Relaxed structures: R3c LiTaO3(11-20) on P42/mnm TiO2(100)

1 cell of LiTaO3(11-20) on 3 of TiO2(100), with [1-10-1] along [01-1]; the film is strained by +0.2% and +0.0% in the plane and −0.1% along its normal. The learned potential PET-MAD placed the film on the substrate, for up to three pairs of terminations. DFT then relaxed up to 6 Å on each side of the interface, with the rest of the substrate held and the rest of the film rigid, and the same atoms of each slab alone.

The interface (16 Li, 96 O, 16 Ta and 24 Ti atoms), relaxed in r2SCAN+rVV10:
152
Lattice="2.9574 4.5875 0 -5.9148 4.5875 0 0 0 51.84" pbc="T T F"
O -0.002 1.715 6.755
O -2.959 6.302 6.755
O -0.002 6.302 6.755
Ti -1.482 2.211 7.73
Ti -4.44 6.798 7.73
Ti -1.482 6.798 7.73
O -2.955 3.413 8.512
O 0.003 3.413 8.512
O -2.955 8 8.512
O -4.435 5.592 9.099
O -1.478 5.592 9.099
O 1.48 5.592 9.099
Ti -2.967 4.555 9.972
Ti -0.01 4.555 9.972
Ti -2.967 9.142 9.972
O -4.437 3.74 10.867
O -1.479 3.74 10.867
O 1.478 3.74 10.867
O 0 1.45 11.381
O -2.957 6.037 11.381
O 0.001 6.037 11.381
Ti -1.479 2.294 12.286
Ti 1.479 2.294 12.286
Ti -1.479 6.881 12.286
O -2.957 3.192 13.184
O 0 3.192 13.184
O -2.957 7.779 13.184
O -4.436 5.485 13.681
O -1.479 5.485 13.681
O 1.479 5.485 13.681
Ti 0 0 14.579
Ti -2.957 4.587 14.579
Ti 0 4.588 14.579
O -4.436 3.689 15.477
O -1.479 3.689 15.477
O 1.479 3.689 15.477
O 0 1.396 15.975
O -2.957 5.983 15.975
O 0 5.983 15.975
Ti -1.479 2.294 16.873
Ti 1.479 2.294 16.873
Ti -1.479 6.881 16.873
O -2.957 3.192 17.771
O 0 3.192 17.771
O -2.957 7.779 17.771
O -4.436 5.485 18.269
O -1.479 5.485 18.269
O 1.479 5.485 18.269
Ti 0 0 19.167
Ti -2.957 4.587 19.167
Ti 0 4.588 19.167
O -1.472 3.683 20.045
O -4.441 3.693 20.056
O 1.478 3.682 20.059
O 0.004 1.377 20.572
O -2.955 5.972 20.582
O -0.008 5.977 20.577
Ti -1.536 2.292 21.439
Ti -4.411 6.835 21.398
Ti -1.459 6.957 21.544
O -2.946 3.239 22.308
O 0.002 3.208 22.314
O -2.973 7.801 22.359
O -4.446 5.545 22.921
O 1.471 5.539 22.886
O -1.456 5.566 22.915
Ti -0.028 0.103 23.671
Ti -0.068 4.422 23.691
Ti -2.895 4.713 23.906
O -1.496 3.669 24.565
O -4.378 3.632 24.665
O 1.428 3.692 24.667
O -0.09 1.1 25.319
O -2.81 5.869 25.331
O -0.033 5.739 25.566
Li -4.496 6.575 26.054
Ta -1.503 7.101 26.229
Li -1.453 4.083 26.421
Ta 1.517 4.864 26.373
O -2.985 8.076 26.967
O 0.256 3.473 27.192
O -3.122 3.452 27.279
O -1.622 5.752 27.794
O -1.29 1.256 27.978
O -4.479 5.776 28.2
Ta -2.954 4.832 28.815
Li -0.029 6.479 28.829
Ta 0.04 2.55 28.868
Li -2.889 8.708 28.864
O -1.469 3.532 29.486
O -4.194 3.485 29.757
O 1.386 3.494 29.845
O -0.115 1.208 30.412
O -2.723 5.798 30.464
O -0.001 5.803 30.738
Li -1.45 4.152 31.41
Ta 1.496 4.835 31.392
Li -4.407 6.444 31.39
Ta -1.461 7.129 31.405
O -2.959 8.097 32.059
O 0.241 3.497 32.308
O -3.068 3.477 32.403
O -1.589 5.769 32.946
O -1.239 1.204 33.042
O -4.437 5.803 33.291
Ta -2.94 4.835 33.945
Li 0.029 6.444 33.943
Ta 0.018 2.542 33.958
Li -2.929 8.739 33.963
O -1.481 3.509 34.612
O -4.195 3.497 34.861
O 1.368 3.477 34.956
O -0.111 1.182 35.499
O -2.718 5.791 35.595
O -0.001 5.803 35.844
Li -1.45 4.152 36.517
Ta 1.496 4.835 36.498
Li -4.407 6.444 36.496
Ta -1.461 7.129 36.512
O -2.959 8.097 37.166
O 0.241 3.497 37.415
O -3.068 3.477 37.509
O -1.239 1.204 38.148
O -1.589 5.769 38.052
O -4.437 5.803 38.398
Li 0.029 6.444 39.05
Ta 0.018 2.542 39.065
Ta -2.94 4.835 39.052
Li -2.929 8.739 39.07
O -1.481 3.509 39.719
O -4.18 3.496 39.976
O 1.338 3.503 40.074
O -0.076 1.223 40.644
O -2.748 5.834 40.685
O 0.005 5.78 40.994
Li -4.398 6.607 41.474
Li -1.328 4.161 41.551
Ta -1.506 7.048 41.63
Ta 1.578 4.936 41.703
O -2.937 8.133 42.289
O -2.992 3.549 42.454
O 0.328 3.48 42.498
O -1.652 5.834 43.16
O -1.261 1.284 43.326
O -4.497 5.68 44.032
Ta -2.956 4.45 44.083
Ta 0.212 2.708 44.183
Li -0.157 6.046 44.388
Li -2.749 8.472 44.404
O -1.287 3.745 44.862
O -3.934 3.223 44.993
O 1.453 3.596 45.099

The strained slab of R3c LiTaO3(11-20) alone (16 Li, 48 O and 16 Ta atoms), relaxed in r2SCAN+rVV10:
80
Lattice="2.9574 4.5875 0 -5.9148 4.5875 0 0 0 33.6" pbc="T T F"
O -0.035 1.314 6.921
O -2.455 5.493 7.037
O 0.186 6.035 7.16
Li -1.65 3.749 7.62
Li -4.23 6.163 7.595
Ta 1.688 5.005 7.832
Ta -1.486 6.736 7.937
O -3.021 7.973 7.96
O 0.223 3.585 8.703
O -3.14 3.525 8.87
O -1.151 1.187 9.518
O -1.53 5.846 9.573
O -4.417 5.835 9.741
Ta 0.1 2.64 10.321
Ta -2.984 4.75 10.4
Li 0.142 6.448 10.466
Li -2.924 8.912 10.562
O -1.475 3.482 11.031
O -4.233 3.54 11.346
O 1.405 3.515 11.383
O -0.144 1.211 11.954
O -2.704 5.781 12.055
O -0.004 5.8 12.31
Li -1.453 4.149 12.982
Ta 1.494 4.832 12.964
Li -4.41 6.441 12.962
Ta -1.464 7.126 12.977
O -2.962 8.094 13.631
O 0.239 3.494 13.88
O -3.071 3.474 13.975
O -1.592 5.766 14.518
O -1.242 1.201 14.614
O -4.44 5.8 14.863
Ta 0.015 2.539 15.53
Ta -2.942 4.832 15.517
Li 0.026 6.441 15.515
Li -2.931 8.736 15.536
O -1.483 3.506 16.184
O -4.198 3.494 16.434
O 1.365 3.474 16.528
O -0.113 1.179 17.071
O -2.721 5.788 17.167
O -0.004 5.8 17.416
Li -1.453 4.149 18.089
Ta 1.494 4.832 18.07
Li -4.41 6.441 18.069
Ta -1.464 7.126 18.084
O -2.962 8.094 18.738
O 0.239 3.494 18.987
O -3.071 3.474 19.081
O -1.592 5.766 19.625
O -1.242 1.201 19.721
O -4.44 5.8 19.97
Ta 0.015 2.539 20.637
Ta -2.942 4.832 20.624
Li 0.026 6.441 20.622
Li -2.931 8.736 20.642
O -1.483 3.506 21.291
O -4.183 3.493 21.548
O 1.335 3.501 21.646
O -0.079 1.22 22.217
O -2.751 5.831 22.257
O 0.003 5.777 22.566
Li -4.4 6.604 23.046
Li -1.331 4.158 23.123
Ta -1.508 7.045 23.203
Ta 1.575 4.933 23.276
O -2.94 8.13 23.861
O -2.995 3.546 24.026
O 0.325 3.477 24.07
O -1.655 5.831 24.732
O -1.263 1.282 24.898
O -4.499 5.677 25.604
Ta -2.959 4.447 25.655
Ta 0.209 2.705 25.755
Li -0.16 6.043 25.96
Li -2.752 8.469 25.977
O -1.29 3.742 26.434
O -3.936 3.22 26.565
O 1.45 3.593 26.671

The interface (16 Li, 96 O, 16 Ta and 24 Ti atoms), relaxed in r2SCAN+rVV10:
152
Lattice="2.9574 4.5875 0 -5.9148 4.5875 0 0 0 53.76" pbc="T T F"
O -0.002 1.715 7.402
O -2.959 6.302 7.402
O -0.002 6.302 7.402
Ti -1.482 2.211 8.377
Ti -4.44 6.798 8.377
Ti -1.482 6.798 8.377
O -2.955 3.413 9.159
O 0.003 3.413 9.159
O -2.955 8 9.159
O -4.435 5.592 9.745
O -1.478 5.592 9.745
O 1.48 5.592 9.745
Ti -2.967 4.555 10.619
Ti -0.01 4.555 10.619
Ti -2.967 9.142 10.619
O -4.437 3.74 11.513
O -1.479 3.74 11.513
O 1.478 3.74 11.513
O 0 1.45 12.027
O -2.957 6.037 12.027
O 0.001 6.037 12.027
Ti -1.479 2.294 12.932
Ti 1.479 2.294 12.932
Ti -1.479 6.881 12.932
O -2.957 3.192 13.83
O 0 3.192 13.83
O -2.957 7.779 13.83
O -4.436 5.485 14.328
O -1.479 5.485 14.328
O 1.479 5.485 14.328
Ti 0 0 15.226
Ti -2.957 4.587 15.226
Ti 0 4.588 15.226
O -4.436 3.689 16.124
O -1.479 3.689 16.124
O 1.479 3.689 16.124
O 0 1.396 16.622
O -2.957 5.983 16.622
O 0 5.983 16.622
Ti -1.479 2.294 17.52
Ti 1.479 2.294 17.52
Ti -1.479 6.881 17.52
O -2.957 3.192 18.417
O 0 3.192 18.417
O -2.957 7.779 18.417
O -4.436 5.485 18.915
O -1.479 5.485 18.915
O 1.479 5.485 18.915
Ti 0 0 19.813
Ti -2.957 4.587 19.813
Ti 0 4.588 19.813
O -4.429 3.686 20.693
O -1.479 3.683 20.706
O 1.474 3.694 20.704
O 0.002 1.386 21.226
O -2.965 5.979 21.223
O 0.003 5.968 21.216
Ti -1.452 2.244 22.043
Ti -1.533 6.875 22.089
Ti 1.502 2.369 22.191
O -2.956 3.207 22.962
O -0.016 3.21 23.009
O -2.948 7.825 22.959
O -1.487 5.537 23.532
O 1.465 5.543 23.567
O -4.413 5.566 23.56
Ti -3.024 4.422 24.337
Ti -0.025 4.681 24.318
Ti 0.065 0.123 24.553
O -4.454 3.669 25.213
O 1.533 3.636 25.309
O -1.533 3.689 25.315
O 0.148 1.289 25.971
O -0.095 5.686 25.966
O -2.993 5.737 26.211
Li -1.548 2.009 26.673
Ta 1.444 2.504 26.876
Ta -1.442 4.865 27.02
Li -4.412 4.071 27.074
O -0.035 3.485 27.615
O -2.704 3.469 27.839
O -3.131 8.035 27.923
O -4.588 5.746 28.439
O -1.297 5.839 28.628
O 1.429 5.77 28.852
Ta -0.004 0.237 29.462
Ta -2.92 2.546 29.514
Li 0.061 4.12 29.515
Li -2.995 6.471 29.479
O -4.431 3.529 30.131
O 1.716 3.48 30.405
O -1.577 3.489 30.494
O 0.231 1.206 31.11
O -0.123 5.792 31.06
O -2.965 5.799 31.387
Li -1.456 1.853 32.039
Ta -1.468 4.831 32.041
Ta 1.489 2.537 32.054
Li -4.414 4.148 32.059
O -0.009 3.505 32.708
O -2.723 3.493 32.957
O -3.075 8.06 33.052
O -4.553 5.765 33.595
O -1.246 5.787 33.691
O -1.487 1.212 33.94
Ta 0.011 0.243 34.594
Ta -2.947 2.537 34.608
Li 0.022 4.148 34.613
Li -2.935 6.44 34.592
O -4.445 3.505 35.261
O 1.713 3.493 35.511
O -1.596 3.473 35.605
O -0.117 5.765 36.148
O 0.233 1.199 36.244
O -2.965 5.799 36.493
Li -1.456 1.853 37.146
Ta -1.468 4.831 37.148
Ta 1.489 2.537 37.161
Li -4.414 4.148 37.166
O -0.009 3.505 37.815
O -2.723 3.493 38.064
O -3.075 8.06 38.159
O -4.553 5.765 38.702
O -1.246 5.787 38.798
O -1.487 1.212 39.047
Ta 0.011 0.243 39.701
Ta -2.947 2.537 39.714
Li 0.022 4.148 39.719
Li -2.935 6.44 39.699
O -4.445 3.505 40.368
O 1.705 3.492 40.624
O -1.609 3.475 40.715
O 0.225 1.183 41.337
O -0.092 5.761 41.275
O -2.938 5.816 41.63
Li -1.406 1.966 42.093
Ta 1.519 2.566 42.277
Li -4.516 4.151 42.323
Ta -1.434 4.853 42.276
O -0.075 3.41 42.936
O -2.72 3.417 43.172
O -3.215 8.075 43.38
O -4.524 5.671 43.712
O -1.21 5.709 43.936
Li -0.115 4.171 44.833
Li -2.869 6.45 44.77
Ta -2.862 2.635 44.861
O 1.341 5.571 44.934
Ta -5.614 4.995 45.072
O -1.63 7.92 45.519
O -1.714 3.649 45.747
O 0.928 1.526 46.265

The strained slab of R3c LiTaO3(11-20) alone (16 Li, 48 O and 16 Ta atoms), relaxed in r2SCAN+rVV10:
80
Lattice="2.9574 4.5875 0 -5.9148 4.5875 0 0 0 34.56" pbc="T T F"
O 2.74 4.363 6.94
O 0.045 6.457 7.393
O -2.828 6.139 7.627
Ta -3.842 7.799 8.082
O 0.155 3.794 8.208
Li -1.313 2.385 8.296
Li -4.081 4.668 8.326
Ta -1.095 5.436 8.279
O -2.403 3.928 9.197
O -2.772 8.459 9.463
O -4.42 6.297 9.751
O -0.954 6.223 9.966
O -1.266 1.631 10.208
Li -2.748 6.945 10.828
Ta 0.328 0.783 10.865
Ta -2.624 3.072 10.862
Li 0.358 4.768 11.048
O -4.124 4.04 11.516
O 1.983 4.002 11.82
O -1.285 3.987 11.866
O 0.154 6.288 12.429
O 0.516 1.715 12.519
O -2.678 6.315 12.779
Li -1.169 2.369 13.432
Ta 1.776 3.053 13.447
Ta -1.181 5.347 13.434
Li -4.127 4.664 13.452
O 0.278 4.021 14.101
O -2.436 4.009 14.35
O -2.788 8.576 14.444
O -4.267 6.281 14.987
O -0.959 6.303 15.084
O -1.2 1.728 15.333
Ta 0.298 0.759 15.987
Ta -2.66 3.053 16
Li 0.309 4.664 16.005
Li -2.648 6.956 15.985
O -4.158 4.021 16.654
O 2 4.009 16.903
O -1.309 3.989 16.998
O 0.17 6.281 17.541
O 0.52 1.715 17.637
O -2.678 6.315 17.886
Li -1.169 2.369 18.538
Ta -1.181 5.347 18.54
Ta 1.776 3.053 18.553
Li -4.127 4.664 18.558
O 0.278 4.021 19.207
O -2.436 4.009 19.456
O -2.788 8.576 19.551
O -4.267 6.281 20.094
O -0.959 6.303 20.19
O -1.2 1.728 20.439
Ta 0.298 0.759 21.093
Ta -2.66 3.053 21.107
Li 0.309 4.664 21.112
Li -2.648 6.956 21.091
O -4.158 4.021 21.761
O 1.992 4.008 22.016
O -1.322 3.991 22.108
O 0.512 1.699 22.73
O 0.195 6.277 22.668
O -2.651 6.332 23.022
Li -1.119 2.482 23.486
Ta 1.806 3.082 23.669
Li -4.229 4.667 23.715
Ta -1.147 5.369 23.669
O 0.212 3.926 24.328
O -2.433 3.933 24.564
O -2.928 8.591 24.773
O -4.237 6.188 25.105
O -0.924 6.225 25.328
Li 0.172 4.687 26.225
Li -2.582 6.966 26.163
O -1.33 1.499 26.327
Ta -2.575 3.151 26.253
Ta 0.588 0.923 26.465
O -4.301 3.848 26.911
O -1.427 4.165 27.139
O 1.215 2.042 27.657
